Relaxed structures from a DFT study of these cases:
- the reaction Zn* + 2 F* + 2 Sn(acac)2(g) → Zn vacancy + Zn(acac)2(g) + 2 SnF(acac)(g) at a top Zn atom (originally bonded to 4 F and 1 O) on fluorinated wurtzite ZnO(10-10), with 11.9 F per nm²
- the reaction Zn* + 2 F* + 2 Hacac(g) → Zn vacancy + Zn(acac)2(g) + 2 HF(g) at a top Zn atom (originally bonded to 4 F and 1 O) on fluorinated wurtzite ZnO(10-10), with 11.9 F per nm²
- the reaction Zn* + 2 F* → Zn vacancy + ZnF2(g) at a top Zn atom (originally bonded to 4 F and 1 O) on fluorinated wurtzite ZnO(10-10), with 11.9 F per nm²
- the reaction Zn(acac)* + F* + Sn(acac)2(g) → Zn(acac)2* + SnF(acac)(g) at a top Zn atom (originally bonded to 4 F and 1 O) on fluorinated wurtzite ZnO(10-10), with 11.9 F per nm²
- the reaction Zn(acac)2* → Zn vacancy + Zn(acac)2(g) at a top Zn atom (originally bonded to 4 F and 1 O) on fluorinated wurtzite ZnO(10-10), with 11.9 F per nm²
- the reaction Zn(acac)* + F* + Hacac(g) → Zn(acac)2* + HF(g) at a top Zn atom (originally bonded to 4 F and 1 O) on fluorinated wurtzite ZnO(10-10), with 11.9 F per nm²
- a top Zn atom (originally bonded to 4 F and 1 O) carrying 1 acac (the surface has 1 F fewer) on fluorinated wurtzite ZnO(10-10), with 11.9 F per nm²
- a top Zn atom (originally bonded to 4 F and 1 O) carrying 2 acac (the surface has 2 F fewer) on fluorinated wurtzite ZnO(10-10), with 11.9 F per nm²

They can include metastable forms and reference structures, such as a clean host or a free molecule. Learned potentials proposed many of the starting structures, and made any amorphous part.

A slab (C10F30H14O52Zn64), relaxed in r2SCAN+rVV10 with the first 72 atoms held:
170
Lattice="12.232 0 0 -5.4269 10.9622 0 0 0 32.5" pbc="T T F"
F 7.604 2.604 6
F 3.189 5.344 6
F -1.225 8.085 6
F 6.592 10.825 6
F 5.708 0.108 6.566
F 1.293 2.848 6.566
F 9.11 5.589 6.566
F 4.696 8.329 6.566
Zn 0.763 1.065 7.164
Zn 8.58 3.806 7.164
Zn 4.166 6.546 7.164
Zn -0.249 9.287 7.164
Zn 6.806 1.475 7.353
Zn 2.391 4.216 7.353
Zn -2.023 6.957 7.353
Zn 5.794 9.697 7.353
O 2.419 0.333 7.753
O 10.237 3.073 7.753
O 5.822 5.814 7.753
O 1.407 8.554 7.753
F 8.484 0.379 7.923
F 4.069 3.119 7.923
F -0.345 5.86 7.923
F 7.472 8.6 7.923
O 11.643 0.29 8.563
Zn 10.093 1.431 8.645
O 7.228 3.031 8.563
Zn 5.678 4.171 8.645
O 2.813 5.771 8.563
Zn 1.264 6.912 8.645
O -1.601 8.512 8.563
Zn -3.151 9.652 8.645
Zn 3.641 1.34 8.679
Zn -0.774 4.081 8.679
Zn 7.043 6.822 8.679
Zn 2.629 9.562 8.679
F 5.519 0.695 8.988
F 1.105 3.436 8.988
F 8.922 6.176 8.988
F 4.507 8.917 8.988
Zn 12.2 0.006 10.413
Zn 7.785 2.747 10.413
Zn 3.371 5.487 10.413
Zn -1.044 8.228 10.413
O 9.46 1.704 10.505
O 5.045 4.444 10.505
O 0.63 7.185 10.505
O -3.784 9.925 10.505
O 3.331 1.725 10.573
O -1.083 4.466 10.573
O 6.734 7.206 10.573
O 2.319 9.947 10.573
Zn 6.114 0.017 10.766
Zn 1.699 2.757 10.766
Zn -2.716 5.498 10.766
Zn 5.102 8.238 10.766
Zn 9.171 0.023 11.44
Zn 10.832 2.724 11.447
Zn 4.756 2.763 11.44
Zn 0.342 5.504 11.44
Zn 6.417 5.465 11.447
Zn -4.073 8.244 11.44
Zn 2.002 8.205 11.447
Zn -2.412 10.946 11.447
O 0.27 1.677 11.48
O 6.446 1.766 11.519
O 8.087 4.417 11.48
O 2.031 4.507 11.519
O -2.384 7.247 11.519
O 3.673 7.158 11.48
O -0.742 9.898 11.48
O 5.433 9.988 11.519
O 2.467 0.273 13.338
O 8.644 0.393 13.305
Zn 0.787 1.318 13.339
O 4.232 3.126 13.311
O -0.154 5.88 13.322
Zn 4.252 6.813 13.319
O 1.453 8.541 13.321
O 7.681 8.561 13.333
Zn 6.956 1.384 13.367
O 10.31 3.036 13.351
Zn 8.618 4.07 13.356
Zn 2.562 4.159 13.369
O 5.931 5.791 13.362
Zn -1.837 6.913 13.396
Zn -0.243 9.547 13.358
Zn 6.023 9.613 13.358
Zn 2.878 9.613 14.029
Zn 3.882 1.382 14.051
Zn -0.522 4.146 14.078
Zn 7.436 6.78 14.126
O 5.522 0.34 14.231
O 1.12 3.082 14.178
O 4.524 8.594 14.15
O 11.626 0.346 14.3
O 7.241 3.049 14.273
O 9.07 5.752 14.257
O 2.835 5.866 14.252
Zn 9.952 1.389 14.419
Zn 5.601 4.108 14.404
Zn 1.154 6.896 14.411
O -1.517 8.546 14.419
Zn -3.214 9.559 14.437
F 6.705 7.597 15.799
F 3.215 1.89 15.867
F 2.263 10.176 15.868
F -0.947 4.741 15.971
Zn 4.841 8.234 16.007
Zn 0.012 0.134 16.145
Zn 1.375 2.718 16.066
Zn 3.436 5.58 16.072
Zn 0.368 10.907 16.108
Zn 7.811 2.878 16.164
O 4.882 4.333 16.208
O -3.854 9.997 16.237
O 9.319 1.687 16.264
Zn 9.364 5.41 16.273
O 0.754 7.206 16.3
Zn -0.955 8.193 16.367
F -2.886 7.385 16.506
O 7.675 4.684 16.627
F 1.912 4.476 16.734
F 6.23 1.737 16.905
F 5.249 9.98 16.855
O 0.097 1.79 17.019
O 3.805 7.146 17.057
O -0.81 9.928 17.13
Zn 9.01 0.114 17.417
Zn 4.546 2.852 17.448
Zn 7.869 8.411 17.401
Zn 6.147 5.357 17.495
Zn 2.126 7.966 17.529
Zn 0.318 5.612 17.56
Zn -2.494 10.711 17.555
Zn 10.713 2.521 17.662
O 9.903 4.261 18.126
O -1.15 6.793 18.193
F 3.487 1.499 18.323
F 6.755 7.064 18.267
F 2.602 9.677 18.316
F 9.944 1.105 18.817
O 0.213 4.047 18.792
F 5.373 4.061 18.778
F -3.507 9.508 18.774
O 1.632 6.517 18.885
H 0.85 1.612 19.347
C 9.424 4.615 19.275
C -1.702 6.855 19.346
H 7.651 3.47 19.396
H 4.213 6.957 19.369
C 1.143 3.695 19.59
C 2.436 5.843 19.647
H -1.117 8.891 19.566
C -2.552 5.86 19.849
C 8.557 3.635 19.991
C 2.23 4.505 19.975
H 9.061 2.669 20.069
C 1.015 2.319 20.164
C 3.605 6.587 20.2
C -1.348 8.032 20.196
H 2.963 4.052 20.627
H 1.884 2.02 20.744
H 3.247 7.465 20.744
H -0.437 7.771 20.747
H 0.123 2.286 20.797
H 4.219 5.969 20.85
H 9.224 6.053 20.811
H -2.13 8.284 20.909
H 8.262 3.987 20.976

A slab (C10F30H14O52Zn64), relaxed in r2SCAN+rVV10 with the first 72 atoms held:
170
Lattice="12.232 0 0 -5.4269 10.9622 0 0 0 32.5" pbc="T T F"
F 7.604 2.604 6
F 3.189 5.344 6
F -1.225 8.085 6
F 6.592 10.825 6
F 5.708 0.108 6.566
F 1.293 2.848 6.566
F 9.11 5.589 6.566
F 4.696 8.329 6.566
Zn 0.763 1.065 7.164
Zn 8.58 3.806 7.164
Zn 4.166 6.546 7.164
Zn -0.249 9.287 7.164
Zn 6.806 1.475 7.353
Zn 2.391 4.216 7.353
Zn -2.023 6.957 7.353
Zn 5.794 9.697 7.353
O 2.419 0.333 7.753
O 10.237 3.073 7.753
O 5.822 5.814 7.753
O 1.407 8.554 7.753
F 8.484 0.379 7.923
F 4.069 3.119 7.923
F -0.345 5.86 7.923
F 7.472 8.6 7.923
O 11.643 0.29 8.563
Zn 10.093 1.431 8.645
O 7.228 3.031 8.563
Zn 5.678 4.171 8.645
O 2.813 5.771 8.563
Zn 1.264 6.912 8.645
O -1.601 8.512 8.563
Zn -3.151 9.652 8.645
Zn 3.641 1.34 8.679
Zn -0.774 4.081 8.679
Zn 7.043 6.822 8.679
Zn 2.629 9.562 8.679
F 5.519 0.695 8.988
F 1.105 3.436 8.988
F 8.922 6.176 8.988
F 4.507 8.917 8.988
Zn 12.2 0.006 10.413
Zn 7.785 2.747 10.413
Zn 3.371 5.487 10.413
Zn -1.044 8.228 10.413
O 9.46 1.704 10.505
O 5.045 4.444 10.505
O 0.63 7.185 10.505
O -3.784 9.925 10.505
O 3.331 1.725 10.573
O -1.083 4.466 10.573
O 6.734 7.206 10.573
O 2.319 9.947 10.573
Zn 6.114 0.017 10.766
Zn 1.699 2.757 10.766
Zn -2.716 5.498 10.766
Zn 5.102 8.238 10.766
Zn 9.171 0.023 11.44
Zn 10.832 2.724 11.447
Zn 4.756 2.763 11.44
Zn 0.342 5.504 11.44
Zn 6.417 5.465 11.447
Zn -4.073 8.244 11.44
Zn 2.002 8.205 11.447
Zn -2.412 10.946 11.447
O 0.27 1.677 11.48
O 6.446 1.766 11.519
O 8.087 4.417 11.48
O 2.031 4.507 11.519
O -2.384 7.247 11.519
O 3.673 7.158 11.48
O -0.742 9.898 11.48
O 5.433 9.988 11.519
O 2.466 0.297 13.329
O 8.629 0.38 13.3
Zn 0.78 1.328 13.338
O 10.301 3.022 13.347
O 4.241 3.139 13.317
O -0.159 5.861 13.331
Zn 4.257 6.794 13.317
O 1.449 8.526 13.325
O 7.671 8.542 13.332
Zn -0.214 9.578 13.342
Zn 6.962 1.408 13.371
Zn 8.626 4.096 13.375
Zn 2.558 4.158 13.373
O 5.946 5.79 13.37
Zn -1.844 6.9 13.388
Zn 6.017 9.593 13.355
Zn 3.885 1.392 14.049
Zn 2.879 9.6 14.019
Zn -0.547 4.135 14.095
O 4.518 8.578 14.142
O 5.53 0.358 14.239
O 1.115 3.085 14.191
Zn 7.462 6.759 14.164
O 11.619 0.34 14.28
O 7.266 3.053 14.303
O 9.104 5.752 14.301
O 2.829 5.864 14.268
O -1.532 8.58 14.329
Zn 9.939 1.375 14.408
Zn 5.623 4.108 14.416
Zn 1.146 6.883 14.409
Zn -3.235 9.574 14.4
F 6.678 7.606 15.801
F 3.239 1.913 15.87
F 2.237 10.103 15.868
F -0.985 4.588 16.02
Zn 4.806 8.201 16.001
Zn -0.004 0.115 16.112
Zn 1.378 2.714 16.071
Zn 3.435 5.57 16.091
Zn 0.381 10.945 16.121
Zn 7.902 2.908 16.193
O 4.906 4.359 16.224
Zn -1 8.274 16.224
O -3.84 10.027 16.204
O 9.326 1.612 16.262
O 0.632 7.197 16.296
Zn 9.424 5.479 16.441
F -2.898 7.509 16.41
O 7.715 4.733 16.588
F 1.893 4.483 16.752
F 5.254 9.941 16.831
F 6.268 1.76 16.916
O 3.703 7.174 17.046
O 0.18 1.721 17.062
O -0.817 9.939 17.109
Zn 8.99 0.047 17.407
Zn 4.577 2.864 17.447
Zn 7.855 8.461 17.376
Zn 6.202 5.349 17.511
Zn 0.249 5.602 17.512
Zn 2.025 7.99 17.496
Zn -2.497 10.753 17.526
Zn 10.77 2.348 17.703
O -1.578 6.262 18.066
O 9.605 3.787 18.238
F 3.515 1.519 18.323
F 6.79 7.081 18.26
F 2.507 9.678 18.326
F 10.02 0.888 18.826
O 0.107 4.029 18.754
F 5.398 4.076 18.789
F -3.528 9.569 18.751
O 1.476 6.545 18.858
C -1.975 6.365 19.295
H 0.975 1.617 19.396
C 9.168 4.149 19.385
H 4.068 6.948 19.37
H -1.735 8.466 19.507
C 1 3.719 19.608
H 7.372 3.084 19.652
C 2.264 5.889 19.657
C 9.439 5.42 19.909
C 2.054 4.563 20.018
C -1.484 7.552 20.05
H -0.393 7.497 20.104
H 8.813 2.196 20.15
C 0.886 2.351 20.202
C 8.34 3.179 20.16
C 3.423 6.651 20.203
H -0.113 2.228 20.629
H 2.767 4.139 20.711
H 3.066 7.575 20.667
H 9.069 5.647 20.898
H 4 6.07 20.918
H 1.64 2.153 20.96
H -1.898 7.603 21.054
H 8.156 3.513 21.179

A slab (C10F30H14O52Zn64), relaxed in r2SCAN+rVV10 with the first 72 atoms held:
170
Lattice="12.232 0 0 -5.4269 10.9622 0 0 0 32.5" pbc="T T F"
F 7.604 2.604 6
F 3.189 5.344 6
F -1.225 8.085 6
F 6.592 10.825 6
F 5.708 0.108 6.566
F 1.293 2.848 6.566
F 9.11 5.589 6.566
F 4.696 8.329 6.566
Zn 0.763 1.065 7.164
Zn 8.58 3.806 7.164
Zn 4.166 6.546 7.164
Zn -0.249 9.287 7.164
Zn 6.806 1.475 7.353
Zn 2.391 4.216 7.353
Zn -2.023 6.957 7.353
Zn 5.794 9.697 7.353
O 2.419 0.333 7.753
O 10.237 3.073 7.753
O 5.822 5.814 7.753
O 1.407 8.554 7.753
F 8.484 0.379 7.923
F 4.069 3.119 7.923
F -0.345 5.86 7.923
F 7.472 8.6 7.923
O 11.643 0.29 8.563
Zn 10.093 1.431 8.645
O 7.228 3.031 8.563
Zn 5.678 4.171 8.645
O 2.813 5.771 8.563
Zn 1.264 6.912 8.645
O -1.601 8.512 8.563
Zn -3.151 9.652 8.645
Zn 3.641 1.34 8.679
Zn -0.774 4.081 8.679
Zn 7.043 6.822 8.679
Zn 2.629 9.562 8.679
F 5.519 0.695 8.988
F 1.105 3.436 8.988
F 8.922 6.176 8.988
F 4.507 8.917 8.988
Zn 12.2 0.006 10.413
Zn 7.785 2.747 10.413
Zn 3.371 5.487 10.413
Zn -1.044 8.228 10.413
O 9.46 1.704 10.505
O 5.045 4.444 10.505
O 0.63 7.185 10.505
O -3.784 9.925 10.505
O 3.331 1.725 10.573
O -1.083 4.466 10.573
O 6.734 7.206 10.573
O 2.319 9.947 10.573
Zn 6.114 0.017 10.766
Zn 1.699 2.757 10.766
Zn -2.716 5.498 10.766
Zn 5.102 8.238 10.766
Zn 9.171 0.023 11.44
Zn 10.832 2.724 11.447
Zn 4.756 2.763 11.44
Zn 0.342 5.504 11.44
Zn 6.417 5.465 11.447
Zn -4.073 8.244 11.44
Zn 2.002 8.205 11.447
Zn -2.412 10.946 11.447
O 0.27 1.677 11.48
O 6.446 1.766 11.519
O 8.087 4.417 11.48
O 2.031 4.507 11.519
O -2.384 7.247 11.519
O 3.673 7.158 11.48
O -0.742 9.898 11.48
O 5.433 9.988 11.519
O 2.466 0.274 13.337
O 8.642 0.392 13.305
Zn 0.786 1.318 13.339
O 4.232 3.126 13.312
O -0.155 5.877 13.323
Zn 4.254 6.812 13.318
O 1.452 8.541 13.319
O 7.679 8.559 13.334
Zn 6.955 1.387 13.367
O 10.309 3.034 13.35
Zn 8.618 4.073 13.358
Zn 2.561 4.158 13.37
O 5.934 5.791 13.363
Zn -1.839 6.912 13.395
Zn -0.241 9.55 13.357
Zn 6.022 9.61 13.358
Zn 3.881 1.382 14.05
Zn 2.877 9.613 14.026
Zn -0.525 4.145 14.079
Zn 7.44 6.777 14.136
O 4.522 8.593 14.149
O 5.522 0.342 14.233
O 1.12 3.082 14.181
O 11.623 0.346 14.298
O 7.243 3.049 14.275
O 9.075 5.751 14.261
O 2.836 5.866 14.254
Zn 9.949 1.39 14.418
Zn 5.603 4.108 14.403
Zn 1.155 6.896 14.403
O -1.517 8.549 14.411
Zn -3.216 9.559 14.436
F 6.691 7.6 15.8
F 3.216 1.884 15.868
F 2.26 10.165 15.869
F -0.951 4.723 15.977
Zn 4.829 8.233 16.005
Zn 0.005 0.135 16.141
Zn 1.375 2.714 16.067
Zn 3.439 5.581 16.073
Zn 0.366 10.908 16.109
Zn 7.819 2.887 16.167
O 4.884 4.334 16.207
O -3.857 10.007 16.234
O 9.318 1.683 16.264
Zn 9.375 5.425 16.295
O 0.746 7.209 16.292
Zn -0.968 8.192 16.357
F -2.916 7.409 16.46
O 7.676 4.699 16.609
F 1.922 4.47 16.744
F 6.234 1.738 16.905
F 5.244 9.979 16.854
O 0.105 1.784 17.028
O 3.793 7.149 17.062
O -0.812 9.923 17.129
Zn 9.004 0.112 17.416
Zn 4.551 2.854 17.448
Zn 7.861 8.422 17.397
Zn 6.152 5.361 17.489
Zn 0.323 5.614 17.535
Zn 2.115 7.978 17.518
Zn -2.494 10.717 17.547
Zn 10.717 2.504 17.668
O 9.857 4.212 18.134
O -1.223 6.727 18.127
F 3.491 1.503 18.324
F 6.759 7.068 18.268
F 2.589 9.683 18.32
F 9.943 1.089 18.821
O 0.192 4.061 18.779
F 5.376 4.07 18.777
F -3.499 9.505 18.77
O 1.595 6.54 18.881
C 9.397 4.575 19.286
C -1.719 6.805 19.308
H 0.91 1.631 19.358
H 4.209 6.911 19.389
H 7.586 3.506 19.471
H -1.137 8.845 19.499
C 1.104 3.723 19.604
C 2.387 5.877 19.665
C -2.56 5.824 19.846
H 8.995 2.621 20.041
C 8.53 3.609 20.02
C 2.175 4.544 20.008
C -1.308 7.978 20.135
C 0.976 2.348 20.18
C 3.551 6.627 20.217
H -0.352 7.721 20.607
H 0.033 2.282 20.73
H 2.895 4.102 20.683
H 3.202 7.558 20.671
H 1.803 2.086 20.834
H -2.984 6.027 20.82
H 4.116 6.044 20.939
H -2.031 8.214 20.913
H 8.301 3.944 21.029

A slab (C10F30H14O52Zn64), relaxed in r2SCAN+rVV10 with the first 72 atoms held:
170
Lattice="12.232 0 0 -5.4269 10.9622 0 0 0 32.5" pbc="T T F"
F 7.604 2.604 6
F 3.189 5.344 6
F -1.225 8.085 6
F 6.592 10.825 6
F 5.708 0.108 6.566
F 1.293 2.848 6.566
F 9.11 5.589 6.566
F 4.696 8.329 6.566
Zn 0.763 1.065 7.164
Zn 8.58 3.806 7.164
Zn 4.166 6.546 7.164
Zn -0.249 9.287 7.164
Zn 6.806 1.475 7.353
Zn 2.391 4.216 7.353
Zn -2.023 6.957 7.353
Zn 5.794 9.697 7.353
O 2.419 0.333 7.753
O 10.237 3.073 7.753
O 5.822 5.814 7.753
O 1.407 8.554 7.753
F 8.484 0.379 7.923
F 4.069 3.119 7.923
F -0.345 5.86 7.923
F 7.472 8.6 7.923
O 11.643 0.29 8.563
Zn 10.093 1.431 8.645
O 7.228 3.031 8.563
Zn 5.678 4.171 8.645
O 2.813 5.771 8.563
Zn 1.264 6.912 8.645
O -1.601 8.512 8.563
Zn -3.151 9.652 8.645
Zn 3.641 1.34 8.679
Zn -0.774 4.081 8.679
Zn 7.043 6.822 8.679
Zn 2.629 9.562 8.679
F 5.519 0.695 8.988
F 1.105 3.436 8.988
F 8.922 6.176 8.988
F 4.507 8.917 8.988
Zn 12.2 0.006 10.413
Zn 7.785 2.747 10.413
Zn 3.371 5.487 10.413
Zn -1.044 8.228 10.413
O 9.46 1.704 10.505
O 5.045 4.444 10.505
O 0.63 7.185 10.505
O -3.784 9.925 10.505
O 3.331 1.725 10.573
O -1.083 4.466 10.573
O 6.734 7.206 10.573
O 2.319 9.947 10.573
Zn 6.114 0.017 10.766
Zn 1.699 2.757 10.766
Zn -2.716 5.498 10.766
Zn 5.102 8.238 10.766
Zn 9.171 0.023 11.44
Zn 10.832 2.724 11.447
Zn 4.756 2.763 11.44
Zn 0.342 5.504 11.44
Zn 6.417 5.465 11.447
Zn -4.073 8.244 11.44
Zn 2.002 8.205 11.447
Zn -2.412 10.946 11.447
O 0.27 1.677 11.48
O 6.446 1.766 11.519
O 8.087 4.417 11.48
O 2.031 4.507 11.519
O -2.384 7.247 11.519
O 3.673 7.158 11.48
O -0.742 9.898 11.48
O 5.433 9.988 11.519
O 2.526 0.327 13.347
O 8.653 0.359 13.334
Zn 0.835 1.341 13.336
O 10.292 3.032 13.33
O 4.258 3.112 13.333
Zn 8.614 4.067 13.346
O 5.913 5.766 13.35
O -0.212 5.866 13.317
Zn 4.234 6.793 13.32
O 1.463 8.498 13.334
O 7.663 8.599 13.317
Zn -0.2 9.555 13.337
Zn 6.976 1.411 13.381
Zn 2.58 4.132 13.376
Zn -1.872 6.912 13.382
Zn 5.988 9.632 13.368
Zn 3.985 1.367 14.15
Zn -0.562 4.142 14.088
Zn 7.355 6.836 14.06
Zn 2.89 9.572 14.056
O 5.612 0.274 14.246
O 1.083 3.116 14.157
O 8.988 5.791 14.249
O 4.549 8.554 14.173
O 11.699 0.344 14.312
O 7.296 3.072 14.328
O 2.817 5.855 14.251
O -1.575 8.587 14.307
Zn 10.011 1.371 14.388
Zn 1.128 6.841 14.392
Zn -3.247 9.627 14.395
Zn 5.602 4.084 14.453
F 3.099 2.024 15.829
F 6.726 7.532 15.831
F -1.084 4.561 16.019
F 2.313 9.857 15.989
F 5.629 2.11 16.097
Zn 1.282 2.806 16.059
Zn 3.397 5.693 16.107
Zn 4.845 8.177 16.052
Zn -0.952 8.367 16.15
Zn 0.056 0.099 16.171
Zn 5.923 0.118 16.221
O 9.465 1.625 16.235
Zn 7.79 2.673 16.234
O 4.95 4.6 16.24
Zn 9.282 5.402 16.157
O 0.554 7.141 16.258
O -3.803 9.944 16.252
F 1.808 4.606 16.642
F -2.655 7.321 16.626
F 5.259 9.946 16.801
O 8.001 4.385 17.028
O 0.221 1.729 17.102
O 3.591 7.292 17.073
O -0.744 9.982 17.082
Zn 8.948 0.021 17.444
Zn 4.417 2.986 17.374
Zn 1.924 8.112 17.42
Zn 8.012 8.359 17.403
F 7.221 1.047 17.501
Zn 6.352 5.206 17.528
Zn 10.701 2.256 17.621
Zn 0.151 5.725 17.594
Zn -2.44 10.72 17.569
F 6.958 6.957 18.248
F 3.48 1.537 18.278
O -1.709 5.644 18.42
O 2.441 9.644 18.637
F 5.449 3.92 18.745
F 10.135 0.731 18.8
F -3.324 9.422 18.783
O 0.751 4.342 18.914
O 0.827 7.3 18.899
C -2.135 4.706 19.146
C -1.422 3.484 19.361
C 0.021 3.463 19.422
H 8.301 5.796 19.557
H 7.289 1.065 19.8
H 1.672 2.172 19.782
H 8.169 4.03 19.783
C 1.902 9.917 19.779
C 8.818 4.9 19.893
H 10.328 2.786 20.037
C 0.494 7.856 20.004
H 0.074 1.441 20.128
C 0.673 2.35 20.178
C 7.684 0.254 20.419
H 8.768 0.371 20.439
H -1.506 7.306 20.389
C 1.005 9.078 20.441
C -0.523 7.156 20.845
H -0.321 6.084 20.856
H 9.056 4.995 20.958
H 0.758 2.648 21.228
H 7.268 0.331 21.42
H 0.635 9.437 21.39
H -0.544 7.545 21.86

A slab (C10F30H14O52Zn64), relaxed in r2SCAN+rVV10 with the first 72 atoms held:
170
Lattice="12.232 0 0 -5.4269 10.9622 0 0 0 32.5" pbc="T T F"
F 7.604 2.604 6
F 3.189 5.344 6
F -1.225 8.085 6
F 6.592 10.825 6
F 5.708 0.108 6.566
F 1.293 2.848 6.566
F 9.11 5.589 6.566
F 4.696 8.329 6.566
Zn 0.763 1.065 7.164
Zn 8.58 3.806 7.164
Zn 4.166 6.546 7.164
Zn -0.249 9.287 7.164
Zn 6.806 1.475 7.353
Zn 2.391 4.216 7.353
Zn -2.023 6.957 7.353
Zn 5.794 9.697 7.353
O 2.419 0.333 7.753
O 10.237 3.073 7.753
O 5.822 5.814 7.753
O 1.407 8.554 7.753
F 8.484 0.379 7.923
F 4.069 3.119 7.923
F -0.345 5.86 7.923
F 7.472 8.6 7.923
O 11.643 0.29 8.563
Zn 10.093 1.431 8.645
O 7.228 3.031 8.563
Zn 5.678 4.171 8.645
O 2.813 5.771 8.563
Zn 1.264 6.912 8.645
O -1.601 8.512 8.563
Zn -3.151 9.652 8.645
Zn 3.641 1.34 8.679
Zn -0.774 4.081 8.679
Zn 7.043 6.822 8.679
Zn 2.629 9.562 8.679
F 5.519 0.695 8.988
F 1.105 3.436 8.988
F 8.922 6.176 8.988
F 4.507 8.917 8.988
Zn 12.2 0.006 10.413
Zn 7.785 2.747 10.413
Zn 3.371 5.487 10.413
Zn -1.044 8.228 10.413
O 9.46 1.704 10.505
O 5.045 4.444 10.505
O 0.63 7.185 10.505
O -3.784 9.925 10.505
O 3.331 1.725 10.573
O -1.083 4.466 10.573
O 6.734 7.206 10.573
O 2.319 9.947 10.573
Zn 6.114 0.017 10.766
Zn 1.699 2.757 10.766
Zn -2.716 5.498 10.766
Zn 5.102 8.238 10.766
Zn 9.171 0.023 11.44
Zn 10.832 2.724 11.447
Zn 4.756 2.763 11.44
Zn 0.342 5.504 11.44
Zn 6.417 5.465 11.447
Zn -4.073 8.244 11.44
Zn 2.002 8.205 11.447
Zn -2.412 10.946 11.447
O 0.27 1.677 11.48
O 6.446 1.766 11.519
O 8.087 4.417 11.48
O 2.031 4.507 11.519
O -2.384 7.247 11.519
O 3.673 7.158 11.48
O -0.742 9.898 11.48
O 5.433 9.988 11.519
O 2.509 0.305 13.297
O 8.671 0.368 13.335
Zn 0.851 1.35 13.345
O 4.237 3.111 13.342
O 10.309 3.057 13.34
Zn 8.618 4.079 13.341
O 5.894 5.766 13.331
O -0.204 5.857 13.328
Zn 4.215 6.792 13.336
O 1.477 8.492 13.338
O 7.64 8.579 13.316
Zn -0.192 9.548 13.319
Zn 6.992 1.416 13.371
Zn 2.577 4.148 13.384
Zn -1.87 6.908 13.375
Zn 5.981 9.629 13.371
Zn -0.528 4.133 14.129
Zn 7.303 6.843 14.099
Zn 2.894 9.582 14.064
O 5.618 0.281 14.179
Zn 3.949 1.362 14.161
O 1.121 3.114 14.238
O 8.967 5.812 14.239
O 4.547 8.549 14.199
O 11.717 0.341 14.314
O 7.29 3.077 14.335
O 2.82 5.839 14.33
O -1.589 8.598 14.273
Zn 10.045 1.371 14.37
Zn 1.136 6.842 14.398
Zn -3.276 9.636 14.38
Zn 5.585 4.093 14.462
F 2.761 1.26 15.786
F 5.138 2.17 15.898
F 6.679 7.453 15.907
F 2.316 9.922 15.974
Zn 5.824 0.239 16.134
Zn 1.39 2.691 16.114
F -1.031 4.64 16.05
Zn 9.327 5.462 16.121
Zn 4.832 8.206 16.096
Zn -0.932 8.466 16.09
Zn 0.05 0.065 16.185
O 9.529 1.677 16.218
Zn 7.928 2.804 16.162
O 5.172 4.794 16.237
Zn 3.495 5.73 16.166
O -3.867 9.841 16.231
O 0.555 7.189 16.253
F -2.542 7.335 16.666
F 2.655 3.995 16.804
F 5.191 9.994 16.828
O 0.23 1.688 17.137
O 8.157 4.419 17.095
O 3.515 7.358 17.101
O -0.725 10.041 17.059
F 7.101 1.288 17.227
Zn 8.871 0.138 17.375
Zn 4.476 3.191 17.443
Zn 1.876 8.235 17.444
Zn -2.437 10.847 17.443
Zn 6.524 5.31 17.537
Zn -4.122 8.383 17.472
Zn 10.744 2.286 17.645
Zn -0.099 6.014 17.643
F 3.596 1.635 18.238
F 7.146 6.993 18.366
O -1.835 5.707 18.543
O 0.788 4.576 18.618
O 2.26 9.892 18.573
F 9.965 0.869 18.809
F 5.592 4.032 18.775
F -3.224 9.562 18.764
O 0.615 7.578 18.891
C -2.11 4.683 19.226
C 0.192 3.67 19.255
C -1.239 3.558 19.361
H 6.77 1.405 19.523
H 1.971 2.512 19.47
C 1.608 10.274 19.623
H 8.27 3.775 19.782
H 8.256 5.557 19.776
C 0.176 8.241 19.902
C 1.026 2.672 19.987
C 8.847 4.674 20.005
H 8.355 0.911 20.113
H 0.5 1.727 20.109
H 10.656 2.808 20.069
H -1.86 7.718 20.12
C 7.291 0.681 20.157
C 0.658 9.491 20.277
C -0.933 7.632 20.695
H -0.738 6.572 20.861
H 1.239 3.079 20.982
H 9.085 4.654 21.073
H 0.195 9.938 21.144
H 6.913 0.782 21.172
H -1.067 8.14 21.647
